Relaxed point defects in ScTaO4 (I-4m2)

Each is one defect in a periodic cell, named by the atoms that it adds and removes. Nearby atoms may have rearranged, and its site needn't be the most stable one. Unless it was free, the lattice is the bulk crystal's, which may come from another functional.

N in place of one O atom (NO35Sc9Ta9, charge +1, atomic moments summing to 1.4 μB), loosely relaxed in r2SCAN:
54
Lattice="-5.8873 -5.8873 -5.1226 -5.8873 5.8873 -5.1226 5.8873 -5.8873 -5.1226" pbc="T T T"
O -5.888 -5.791 -13.482
Sc -5.887 -3.924 -12.673
O -3.935 -7.79 -12.212
O -3.914 -3.925 -12.187
O -1.95 -7.876 -10.584
O -5.887 -3.925 -10.537
O -1.953 -3.923 -10.546
N 0.002 -9.813 -10.235
Ta -3.904 -3.926 -10.217
Ta 0 -3.925 -10.224
Ta -7.844 0.001 -10.236
Ta -3.929 0.001 -10.235
O -3.891 -5.891 -9.908
O -7.881 -1.961 -9.907
O -3.892 -1.961 -9.908
O 0.003 -5.839 -9.847
O 0.003 -2.012 -9.848
O 0 -7.945 -8.358
O -7.845 0.006 -8.27
O -3.93 0.006 -8.27
O -3.924 -3.926 -8.247
O -0.001 -3.925 -8.219
Sc -3.897 -5.895 -7.695
Sc 0 -5.903 -7.663
Sc -7.877 -1.958 -7.694
Sc -3.897 -1.958 -7.694
Sc 0.001 -1.946 -7.663
Sc -7.847 1.961 -7.675
Sc -3.926 1.961 -7.675
O -1.952 -5.948 -7.09
O 1.952 -5.947 -7.09
O -5.887 -1.889 -7.14
O -1.951 -1.902 -7.09
O -5.887 1.96 -7.068
O -1.972 1.963 -7.064
O -3.936 -5.862 -5.463
O 3.937 -5.863 -5.463
O -3.936 -1.99 -5.462
O 0.001 -5.869 -5.435
O 0.001 -1.982 -5.435
O -3.933 1.963 -5.424
Ta -5.887 -1.811 -5.192
Ta -5.887 5.735 -5.194
Ta -1.957 -1.967 -5.113
Ta 1.958 -1.967 -5.113
Ta -1.983 1.961 -5.095
O -1.985 -3.926 -4.804
O 1.988 -3.926 -4.805
O -1.994 -0.004 -4.786
O -1.959 -1.971 -3.147
O 1.957 -1.971 -3.147
O -1.964 1.961 -3.124
Sc -1.99 -0.008 -2.573
O 0 -0.075 -2.018

N in place of one O atom (NO35Sc9Ta9, charge +3), loosely relaxed in r2SCAN:
54
Lattice="-5.8873 -5.8873 -5.1226 -5.8873 5.8873 -5.1226 5.8873 -5.8873 -5.1226" pbc="T T T"
N -4.673 -5.884 -13.059
Sc -6.013 -3.834 -12.751
O -4.071 -7.085 -12.469
O -4.066 -4.686 -12.463
O -2.076 -7.882 -10.687
O -2.075 -3.888 -10.687
O -5.873 -3.844 -10.613
Ta -0.077 -7.858 -10.253
Ta -0.074 -3.914 -10.254
Ta -3.981 -3.941 -10.132
O -0.105 -5.887 -9.985
O -7.838 -1.968 -9.96
O -3.904 -1.976 -9.937
O -0.043 -9.9 -9.759
O -3.944 -5.887 -9.832
O -0.041 -1.872 -9.757
O 0.012 -7.852 -8.271
O -3.93 -3.911 -8.258
O 0.011 -3.923 -8.272
O -7.589 0.001 -8.337
O -4.018 0 -8.289
Sc -3.81 -5.886 -7.658
Sc 0.093 -5.887 -7.688
Sc -7.837 -1.906 -7.743
Sc -3.974 -1.909 -7.679
Sc -7.836 1.908 -7.743
Sc -3.973 1.908 -7.679
Sc -0.126 -2.053 -7.628
O -1.868 -5.892 -7.16
O 2.05 -5.89 -7.101
O -5.923 -2.063 -7.075
O -2.016 -1.831 -7.081
O -2.016 1.832 -7.081
O -5.922 2.065 -7.076
O -5.812 -5.89 -7.045
O -3.81 -5.88 -5.539
O 0.082 -5.881 -5.524
O 0.015 -2.044 -5.491
O 4.008 -5.884 -5.38
O -3.989 -1.963 -5.41
O -3.988 1.963 -5.41
Ta -5.713 -5.887 -5.168
Ta -1.816 -5.889 -5.179
Ta 2.085 -5.888 -5.141
Ta -2.039 -1.962 -5.089
Ta -2.036 1.959 -5.089
Ta 1.905 -1.947 -5.006
O -1.95 -3.918 -4.838
O 1.986 -3.911 -4.813
O -1.875 0 -4.752
O -2.065 -1.988 -3.133
O 1.955 -1.976 -3.133
O -2.066 1.989 -3.133
Sc -1.909 0 -2.547

N in place of one O atom (NO35Sc9Ta9, atomic moments summing to 0.7 μB), loosely relaxed in r2SCAN:
54
Lattice="-5.8873 -5.8873 -5.1226 -5.8873 5.8873 -5.1226 5.8873 -5.8873 -5.1226" pbc="T T T"
Sc -5.886 -3.925 -12.829
O -3.919 -7.833 -12.211
O -7.844 -3.925 -12.22
O -3.929 -3.925 -12.22
O -1.951 -7.92 -10.567
O -5.886 -3.926 -10.563
O -1.964 -3.926 -10.572
Ta -3.926 -3.927 -10.25
Ta 0.001 -3.926 -10.236
Ta -3.926 0.003 -10.241
N 0.009 -9.813 -10.021
O -3.901 -5.892 -9.921
O 0.011 -5.852 -9.881
O -7.869 -1.96 -9.921
O -3.901 -1.96 -9.921
O 0.011 -1.999 -9.882
O -3.897 -7.853 -8.272
O -0.007 -7.838 -8.273
O -7.81 -3.925 -8.271
O -3.967 -3.925 -8.271
O -7.879 0.002 -8.272
O -3.897 0.002 -8.272
O -0.007 -0.013 -8.273
O -0.006 -3.925 -8.245
Sc -3.928 -5.889 -7.687
Sc 0 -5.886 -7.672
Sc -7.846 -1.961 -7.688
Sc -3.928 -1.961 -7.687
Sc 0 -1.965 -7.673
Sc -7.849 1.961 -7.68
Sc -3.924 1.961 -7.68
O -1.968 -5.905 -7.088
O 1.968 -5.905 -7.089
O -1.968 -1.946 -7.088
O -5.887 -1.819 -7.119
O -5.887 1.961 -7.093
O -3.92 1.962 -5.45
O 0.001 -5.876 -5.434
O -3.934 -5.817 -5.446
O 3.936 -5.818 -5.446
O -3.935 -2.033 -5.445
O 0.001 -1.976 -5.434
Ta -1.962 -5.884 -5.119
Ta -1.962 -1.969 -5.119
Ta 1.961 -1.97 -5.119
Ta -5.888 -1.913 -5.14
Ta -1.96 1.961 -5.128
Ta -5.888 5.836 -5.141
O -1.941 -3.926 -4.793
O 1.945 -3.926 -4.794
O -1.982 -0.005 -4.798
O -1.992 -1.966 -3.149
Sc -1.959 -0.002 -2.566
O 0 -0.145 -1.996

N in place of one O atom (NO35Sc9Ta9, charge +2, atomic moments summing to 0.7 μB), loosely relaxed in r2SCAN:
54
Lattice="-5.8873 -5.8873 -5.1226 -5.8873 5.8873 -5.1226 5.8873 -5.8873 -5.1226" pbc="T T T"
O -5.889 -4.801 -14.101
Sc -5.886 -3.596 -12.449
O -3.966 -7.706 -12.196
O -3.949 -4.007 -12.114
O -1.949 -7.928 -10.588
O -1.946 -3.877 -10.527
O -5.887 -3.86 -10.375
Ta 0.001 -3.904 -10.239
Ta -7.841 -0.041 -10.218
Ta -3.931 -0.041 -10.218
N 0.001 -9.957 -10.145
Ta -3.884 -3.965 -10.139
O 0 -5.846 -9.964
O -3.881 -5.926 -9.884
O -7.883 -1.988 -9.869
O -3.891 -1.987 -9.87
O 0.001 -1.935 -9.691
O 0.002 -7.835 -8.356
O -3.844 -7.908 -8.264
O -7.832 -0.008 -8.252
O -3.942 -0.009 -8.252
O -3.84 -3.957 -8.187
O -0.001 -3.981 -8.224
Sc -3.813 -5.947 -7.722
Sc 0 -5.909 -7.658
Sc -7.887 -1.968 -7.674
Sc -3.888 -1.968 -7.674
Sc 0 -2.149 -7.578
Sc -7.883 1.93 -7.647
Sc -3.891 1.93 -7.647
O -1.921 -5.967 -7.076
O 1.922 -5.964 -7.076
O -5.887 -1.954 -7.136
O -1.921 -1.82 -7.074
O -5.886 2.034 -7.06
O -1.937 1.882 -6.991
O -3.934 -5.991 -5.529
O 3.936 -5.993 -5.529
O -3.938 -2.04 -5.466
O 0.001 -5.927 -5.423
O 0 -2.113 -5.382
O -3.94 2.009 -5.404
Ta -5.887 -1.858 -5.209
Ta -1.974 -2.018 -5.093
Ta 1.974 -2.019 -5.093
Ta -2.001 1.922 -5.016
O -2.028 -3.971 -4.811
O 2.03 -3.971 -4.811
O -2.004 -0.039 -4.762
O -2.045 -2.021 -3.142
O -2.046 1.931 -3.064
Sc -2.073 -0.06 -2.599
O 0.001 -0.202 -2.203
Ta 0.001 -0.21 -0.342

N in place of one O atom (NO79Sc20Ta20, charge -1), loosely relaxed in r2SCAN:
120
Lattice="-11.7746 -3.9249 0 -3.9249 11.7746 0 -7.8497 3.9249 -10.2452" pbc="T T T"
Ta -19.625 0.069 -10.228
Ta -19.624 3.86 -10.228
Ta -19.624 7.827 -10.229
Ta -15.697 7.849 -10.244
Ta -11.763 7.864 -10.243
Ta -11.773 11.8 -10.229
N -19.618 1.963 -9.943
O -15.712 1.964 -9.924
O -19.613 5.93 -9.88
O -15.681 5.892 -9.917
O -11.762 5.886 -9.923
O -19.605 9.818 -9.906
O -15.698 9.812 -9.914
O -11.792 9.807 -9.905
O -15.716 13.733 -9.918
O -11.779 13.695 -9.88
O -15.7 3.929 -8.271
O -11.773 3.92 -8.271
O -11.774 7.838 -8.266
O -15.702 7.852 -8.267
O -19.625 11.787 -8.268
O -15.699 11.773 -8.268
O -7.851 3.897 -8.25
O -19.629 3.953 -8.248
O -19.626 7.877 -8.249
O -11.775 11.748 -8.249
Sc -15.703 1.968 -7.687
Sc -11.775 1.96 -7.683
Sc -19.623 5.904 -7.687
Sc -15.698 5.889 -7.683
Sc -11.77 5.881 -7.688
Sc -7.849 5.888 -7.726
Sc -19.62 9.827 -7.677
Sc -15.699 9.813 -7.676
Sc -11.779 9.798 -7.676
Sc -11.775 13.72 -7.688
O -17.662 1.965 -7.092
O -13.738 1.964 -7.094
O -9.816 1.951 -7.09
O -17.658 5.897 -7.09
O -13.736 5.885 -7.095
O -9.812 5.884 -7.093
O -17.658 9.82 -7.082
O -13.741 9.803 -7.082
O -9.815 9.816 -7.086
O -9.81 13.735 -7.087
O -15.699 1.961 -5.443
O -11.777 1.965 -5.44
O -7.851 1.958 -5.431
O -15.696 5.885 -5.44
O -11.774 5.89 -5.443
O -7.849 5.888 -5.429
O -19.621 9.815 -5.43
O -15.699 9.813 -5.431
O -11.778 9.811 -5.429
O -7.848 9.815 -5.431
Ta -13.741 1.963 -5.119
Ta -9.813 1.964 -5.119
Ta -5.889 1.962 -5.119
Ta -17.661 5.886 -5.119
Ta -13.733 5.887 -5.119
Ta -9.805 5.888 -5.127
Ta -5.893 5.887 -5.126
Ta -17.661 9.812 -5.106
Ta -13.737 9.812 -5.106
Ta -9.811 9.812 -5.119
O -13.733 0.002 -4.795
O -9.819 0.002 -4.794
O -13.736 3.925 -4.801
O -9.816 3.927 -4.801
O -5.887 3.924 -4.799
O -17.656 7.848 -4.795
O -13.741 7.848 -4.796
O -5.883 7.847 -4.8
O -9.812 7.85 -4.8
O -9.811 11.775 -4.796
O -13.73 -1.963 -3.137
O -13.749 1.968 -3.148
O -9.804 1.97 -3.148
O -5.891 1.963 -3.145
O -13.727 5.882 -3.149
O -9.814 5.889 -3.148
O -5.883 5.885 -3.148
O -13.744 9.813 -3.137
O -9.809 9.812 -3.145
O -5.894 9.804 -3.147
Sc -5.887 0 -2.556
Sc -9.815 3.93 -2.552
Sc -5.883 3.925 -2.556
Sc -9.814 7.849 -2.557
Sc -5.882 7.844 -2.552
Sc -13.725 0.008 -2.547
Sc -9.825 0.011 -2.547
Sc -13.736 3.926 -2.547
Sc -13.749 7.841 -2.546
Sc -5.874 11.764 -2.548
O -11.775 0.042 -1.979
O -7.849 -0.004 -1.977
O -3.925 0.002 -1.977
O -11.773 3.929 -1.965
O -7.848 3.928 -1.973
O -3.925 3.917 -1.974
O -15.7 7.809 -1.979
O -7.85 7.846 -1.974
O -3.924 7.846 -1.965
O -11.773 7.858 -1.975
O -5.887 0.002 -0.326
O -1.974 -0.049 -0.328
O -9.799 0.054 -0.329
O -13.736 3.925 -0.318
O -9.804 3.933 -0.322
O -5.887 3.928 -0.324
O -1.971 3.977 -0.328
O -13.727 7.796 -0.329
O -9.811 7.846 -0.326
O -5.893 7.843 -0.322
Ta -7.857 0 -0.004
Ta -3.917 0 -0.004
Ta -11.785 7.837 0
Ta -7.851 7.85 0
